Relaxed surfaces of YAlC (Cmcm)

Miller indices refer to the conventional cell with roughly a = 3.6 Å, b = 16.5 Å, c = 3.9 Å. A slab's termination, or an adsorbate's site, needn't be the most stable one. Unless it was free, the lattice is the bulk crystal's, which may come from another functional.

A (061) slab (20 Al, 20 C and 20 Y atoms), relaxed in r2SCAN with the first 24 atoms held:
60
Lattice="7.233 0 0 -1.8082 13.713 0 0 0 26.1329" pbc="T T F"
Y 1.808 11.59 11.494
Y 5.425 11.59 11.494
C 0 2.296 11.706
C 3.616 2.296 11.706
Al 0 8.953 11.983
Al 3.616 8.953 11.983
Al 0 6.42 12.327
Al 3.616 6.42 12.327
C 0 13.077 12.604
C 3.616 13.077 12.604
Y 1.808 3.783 12.816
Y 5.425 3.783 12.816
Y 0 0.89 13.661
Y 3.616 0.89 13.661
C 0 5.309 13.872
C 3.616 5.309 13.872
Al 0 11.966 14.15
Al 3.616 11.966 14.15
Al 0 9.434 14.493
Al 3.616 9.434 14.493
C 1.808 2.378 14.771
C 5.425 2.378 14.771
Y 1.808 6.796 14.982
Y 5.425 6.796 14.982
Al 5.427 2.251 7.933
Al 0.394 0.862 8.159
Al 3.223 0.857 8.156
Y 0.002 11.801 8.629
Y 3.612 11.895 8.605
C 1.791 13.088 9.463
C 5.442 13.087 9.456
Y 1.812 8.621 9.624
Al -0.519 5.759 9.725
Al 4.141 5.76 9.728
Y 5.422 8.594 9.653
Al -0.058 3.236 9.994
Al 3.676 3.237 9.995
C 0.008 10.241 10.394
C 3.61 10.254 10.362
Y 5.424 0.825 10.746
C 0.067 7.373 10.689
C 3.552 7.375 10.69
Y 1.808 0.826 10.819
Y 0.035 3.839 15.778
Y 3.579 3.845 15.78
C -0.016 8.28 16.133
C 3.633 8.306 16.143
Al 1.817 1.058 16.164
C 0.006 11.555 16.238
C 3.618 11.701 16.227
Al 1.793 12.735 16.236
Al 5.445 12.747 16.239
Al 5.406 1.341 16.417
Y 5.438 9.835 16.845
C 1.811 5.469 16.92
Y 1.794 9.815 16.855
C 5.422 5.3 16.993
Y 0.037 6.585 17.85
Y 3.579 6.59 17.853
Al 5.429 3.943 18.391

A (1 11 0) slab (16 Al, 16 C and 16 Y atoms), relaxed in r2SCAN with the first 18 atoms held:
48
Lattice="3.7112 0 0 0 21.4412 0 0 0 25.8631" pbc="T T F"
Y 2.783 9.014 10.995
Al 2.783 18.78 11.046
C 2.783 1.405 11.462
C 0.928 7.349 11.701
Al 0.928 11.414 12.116
Y 0.928 21.181 12.168
Y 2.783 5.659 12.345
Al 2.783 15.425 12.396
C 2.783 19.491 12.812
C 0.928 3.994 13.051
Al 0.928 8.059 13.467
Y 0.928 17.826 13.518
Y 2.783 2.304 13.696
Al 2.783 12.07 13.747
C 2.783 16.136 14.162
C 0.928 0.639 14.401
Al 0.928 4.704 14.817
Y 0.928 14.471 14.868
Y 2.783 15.053 7.621
Y 0.928 9.634 8.237
Al 2.783 3.652 8.492
C 0.928 15.831 8.673
C 2.783 8.307 8.784
C 0.928 14.249 8.956
Al 0.928 20.164 9.016
Al 0.928 17.679 9.243
Y 0.928 6.438 9.416
Al 2.783 0.62 9.682
C 2.783 4.817 10.01
Y 2.783 12.673 10.005
C 0.928 10.965 10.25
Al 0.928 15.324 10.63
Y 0.928 3.066 10.877
Y 2.783 20.419 14.986
Al 2.783 8.161 15.233
C 2.783 12.519 15.613
Y 0.928 10.811 15.858
C 0.928 18.668 15.853
Al 0.928 1.424 16.181
Y 2.783 17.046 16.447
Al 2.783 5.806 16.62
Al 2.783 3.321 16.847
C 2.783 9.235 16.907
C 0.928 15.178 17.079
C 2.783 7.654 17.19
Al 0.928 19.833 17.371
Y 2.783 13.85 17.626
Y 0.928 8.432 18.242

A (1 13 0) slab (18 Al, 18 C and 18 Y atoms), relaxed in r2SCAN with the first 22 atoms held:
54
Lattice="3.7112 0 0 0 24.8329 0 0 0 25.2952" pbc="T T F"
Al 0.928 8.275 10.65
C 2.783 19.726 10.618
Al 2.783 12.265 11.148
C 0.928 0.815 11.18
Y 0.928 18.025 11.232
Y 2.783 23.925 11.731
Al 0.928 4.852 11.816
C 2.783 16.302 11.784
Al 2.783 8.842 12.313
C 0.928 22.224 12.346
Y 0.928 14.601 12.398
C 2.783 12.879 12.95
Y 2.783 20.502 12.897
Al 0.928 1.428 12.982
Al 2.783 5.418 13.479
C 0.928 18.801 13.512
Y 0.928 11.178 13.564
C 2.783 9.455 14.115
Y 2.783 17.079 14.063
Al 0.928 22.838 14.148
Al 2.783 1.995 14.645
C 0.928 15.377 14.677
Y 2.783 8.746 7.637
Y 0.928 3.163 7.813
Al 2.783 22.074 7.804
C 2.783 1.843 8.315
Al 2.783 19.348 8.734
C 0.928 7.673 8.779
C 0.928 9.249 8.819
Y 0.928 24.816 8.853
Al 0.928 13.53 9.186
C 2.783 23.191 9.356
Y 2.783 5.961 9.551
Al 0.928 10.992 9.626
C 0.928 4.352 9.933
Al 2.783 15.357 10.066
Y 0.928 21.432 10.158
Y 2.783 2.482 10.579
Y 0.928 7.788 14.716
Y 2.783 13.671 15.137
Al 0.928 19.746 15.229
C 2.783 5.919 15.362
Y 0.928 4.309 15.744
Al 2.783 24.111 15.669
C 0.928 11.912 15.939
Al 2.783 21.573 16.109
Y 2.783 10.287 16.442
C 2.783 1.021 16.476
C 2.783 2.598 16.516
Al 0.928 15.755 16.561
C 0.928 8.427 16.98
Y 2.783 7.107 17.482
Al 0.928 13.029 17.491
Y 0.928 1.525 17.658

A (171) slab (12 Al, 12 C and 12 Y atoms), relaxed in r2SCAN with the first 18 atoms held:
36
Lattice="5.1819 0 0 -1.5299 12.0941 0 0 0 25.6525" pbc="T T F"
Al 1.659 7.669 10.882
Y 1.793 0.933 11.079
C 4.383 0.911 11.054
Y 1.726 4.446 11.145
C 4.316 4.468 11.169
Al 0.33 9.803 11.342
Al 4.316 5.728 12.596
C 0.33 11.063 12.769
Y 2.921 11.085 12.793
C 1.793 2.527 12.884
Y 4.383 2.505 12.859
Al 2.988 7.862 13.056
Al 1.793 3.787 14.311
Y 0.397 9.144 14.508
C 2.988 9.122 14.483
Y 1.859 0.563 14.574
C 4.45 0.585 14.598
Al 0.464 5.921 14.771
Y 1.803 4.668 7.754
Al 1.731 1.317 8.121
C 2.269 7.6 8.91
Al 2.255 9.496 9.145
C 1.741 2.943 9.218
Y 4.338 2.82 9.449
C 1.726 6.351 9.393
Al 2.921 11.966 9.352
Y 4.319 6.483 9.636
Y 2.985 7.107 16.016
Y 2.966 10.77 16.203
Al 4.383 1.624 16.301
C 0.396 7.239 16.26
C 0.381 10.647 16.435
Al -0.133 4.094 16.507
C -0.147 5.99 16.743
Al 1.921 0.179 17.531
Y 0.319 8.922 17.898

A (110) slab (16 Al, 16 C and 16 Y atoms), relaxed in r2SCAN with the first 20 atoms held:
48
Lattice="7.4224 0 0 0 8.2072 0 0 0 29.4104" pbc="T T F"
Al 0.928 6.952 12.128
Al 4.639 6.952 12.128
Al 2.783 0.459 12.515
Al 6.495 0.459 12.515
C 2.783 2.315 12.934
C 6.495 2.315 12.934
Y 2.783 4.664 13.465
Y 6.495 4.664 13.465
Y 0.928 1.949 14.705
Y 4.639 1.949 14.705
C 0.928 4.298 15.236
C 4.639 4.298 15.236
Al 0.928 6.155 15.655
Al 4.639 6.155 15.655
Al 2.783 7.869 16.042
Al 6.495 7.869 16.042
C 2.783 1.519 16.462
C 6.495 1.519 16.462
Y 2.783 3.867 16.992
Y 6.495 3.867 16.992
Y 4.639 3.2 7.764
Al 4.639 7.371 7.972
C 4.639 5.487 8.075
Al 3.033 0.955 9.142
Al 6.245 0.955 9.142
C 2.964 2.853 9.404
C 6.314 2.853 9.404
Al 0.928 7.791 9.618
Y 2.995 5.232 9.779
Y 6.283 5.232 9.779
C 0.928 6.091 10.383
Y 0.928 2.619 10.967
Y 4.639 2.682 11.268
C 0.928 5.058 11.401
C 4.639 5.083 11.673
Y 0.928 1.047 18.048
Y 4.639 1.001 18.159
C 0.928 3.311 18.868
C 4.639 3.256 18.963
Al 2.855 6.887 19.017
Al 6.423 6.887 19.017
Al 4.639 5.108 19.455
Al 0.928 5.162 19.472
C 2.623 0.455 19.812
C 6.655 0.455 19.812
Y 2.718 2.714 20.337
Y 6.56 2.714 20.337
Y 0.928 7.827 21.14

A (132) slab (14 Al, 14 C and 14 Y atoms), relaxed in r2SCAN with the first 16 atoms held:
42
Lattice="8.1295 0 0 -3.303 8.3798 0 0 0 26.4077" pbc="T T F"
Al 1.947 8.028 11.367
Y 4.403 5.934 11.583
Y -1.271 3.421 11.67
Al 1.185 1.327 11.886
C 1.185 3.146 12.449
C -1.271 5.722 12.382
Al -1.271 7.54 12.944
Y 3.641 2.934 13.247
Y 1.185 5.446 13.16
Al 6.097 0.839 13.464
C 6.097 2.658 14.026
C 3.641 5.234 13.959
Al 3.641 7.052 14.521
Y 6.097 4.958 14.738
Y 0.424 2.446 14.824
Al 2.879 0.352 15.041
Al 3.079 0.994 8.397
Y 5.421 4.505 8.652
Al -0.694 2.289 8.812
Y 2.894 7.34 8.774
C -0.438 4.147 9.323
C 5.139 6.712 9.275
Al 0.728 0.232 9.404
C 4.235 0.149 9.702
Al 4.909 1.942 9.937
Y -0.418 6.479 10.123
Y 1.933 3.841 10.171
C 4.457 3.642 10.774
C 2.098 6.128 10.808
C 2.729 2.252 15.6
C 0.37 4.738 15.633
Y 2.894 4.539 16.237
Y 5.244 1.9 16.285
Al -0.082 6.438 16.471
C 0.591 8.23 16.706
Al 4.098 8.148 17.004
C -0.313 1.668 17.132
C 5.265 4.233 17.085
Y 1.933 1.039 17.634
Al 5.521 6.091 17.595
Y -0.594 3.874 17.756
Al 1.747 7.386 18.011

A (221) slab (14 Al, 14 C and 14 Y atoms), relaxed in r2SCAN with the first 16 atoms held:
42
Lattice="8.2566 0 0 0.792 8.1689 0 0 0 26.1274" pbc="T T F"
Al 5.754 7.227 11.247
C 3.294 2.807 11.315
C 5.754 5.361 11.626
Al 3.294 0.942 11.694
Y 5.754 3.002 12.105
Y 8.215 5.491 12.429
Al 2.418 7.55 12.84
C 8.215 3.131 12.908
C 2.418 5.685 13.219
Al 8.215 1.265 13.287
Y 2.418 3.325 13.698
Y 4.878 5.814 14.022
Al 7.338 7.874 14.433
C 4.878 3.454 14.501
C 7.338 6.008 14.812
Al 4.878 1.589 14.88
Y 1.932 4.676 7.8
Al 1.671 0.565 8.064
C 1.893 2.433 8.205
Al 4.249 6.859 8.42
C 4.141 4.932 8.583
Y 4.148 2.451 9.001
Y 6.549 4.895 9.365
Al 1.021 7.066 9.705
C 6.506 2.56 9.778
Al 6.59 0.654 9.859
C 0.813 5.131 9.892
Y 0.788 2.684 10.376
Y 3.289 5.171 10.94
Y 7.344 3.645 15.187
Y 1.588 6.131 15.751
C 1.563 3.685 16.235
C 4.127 6.256 16.349
Al 4.042 8.161 16.269
Al 1.355 1.749 16.422
Y 4.083 3.921 16.763
Y 6.485 6.364 17.126
C 6.491 3.884 17.544
Al 6.384 1.957 17.707
C 8.74 6.383 17.922
Al 8.17 0.082 18.064
Y 0.444 4.14 18.327

A (311) slab (20 Al, 20 C and 20 Y atoms), relaxed in r2SCAN with the first 20 atoms held:
60
Lattice="9.0073 0 0 3.694 10.431 0 0 0 26.5663" pbc="T T F"
Al 8.24 3.934 11.219
Al 5.913 4.729 11.916
C 4.222 3.867 12.052
Y 10.543 9.068 12.055
Y 2.081 2.777 12.224
C 8.403 7.978 12.227
Al 6.711 7.116 12.363
Al 4.384 7.912 13.06
Y 5.32 1.819 13.198
C 2.693 7.05 13.196
C 3.18 0.729 13.37
Y 9.56 5.96 13.368
Al 5.182 10.298 13.506
Al 8.169 0.663 14.204
Y 3.791 5.002 14.342
C 10.171 10.232 14.34
C 1.65 3.911 14.514
Y 8.03 9.142 14.512
Al 8.966 3.05 14.65
Al 6.639 3.845 15.347
Y 2.516 0.016 7.962
Al 5.345 5.395 8.415
Y 1.754 3.507 8.571
Al 7.477 3.787 8.706
C 3.691 4.589 8.803
Y 9.742 9.929 8.801
C 7.56 8.922 8.926
Al 5.967 7.765 9.225
Al 3.609 8.845 9.295
C 8.959 4.684 9.544
C 10.884 8.129 9.749
C 2.465 1.528 9.767
Y 4.639 2.709 9.895
Y 8.787 7 9.949
Al 0.75 0.7 10.265
C 9.959 4.776 10.606
Al 7.438 1.567 10.666
Y 3.126 5.979 10.698
C 5.748 0.688 10.919
Y 7.274 10.013 11.19
Y 11.3 8.196 15.376
C 9.132 7.091 15.647
Y 2.746 1.799 15.869
Al 7.441 6.212 15.9
C 4.921 3.003 15.961
Al 5.122 7.078 16.301
Y 6.093 0.779 16.618
Y 10.24 5.069 16.672
C 3.407 6.251 16.799
C 7.69 10.08 16.818
C 5.92 3.095 17.022
Al 8.913 0.013 17.341
Al 5.957 9.365 17.271
C 11.013 9.288 17.64
C 2.181 3.189 17.763
Y 8.831 8.281 17.765
Al 7.402 3.992 17.86
Y 4.118 4.272 17.995
Al 9.534 2.384 18.151
Y 3.356 7.762 18.604
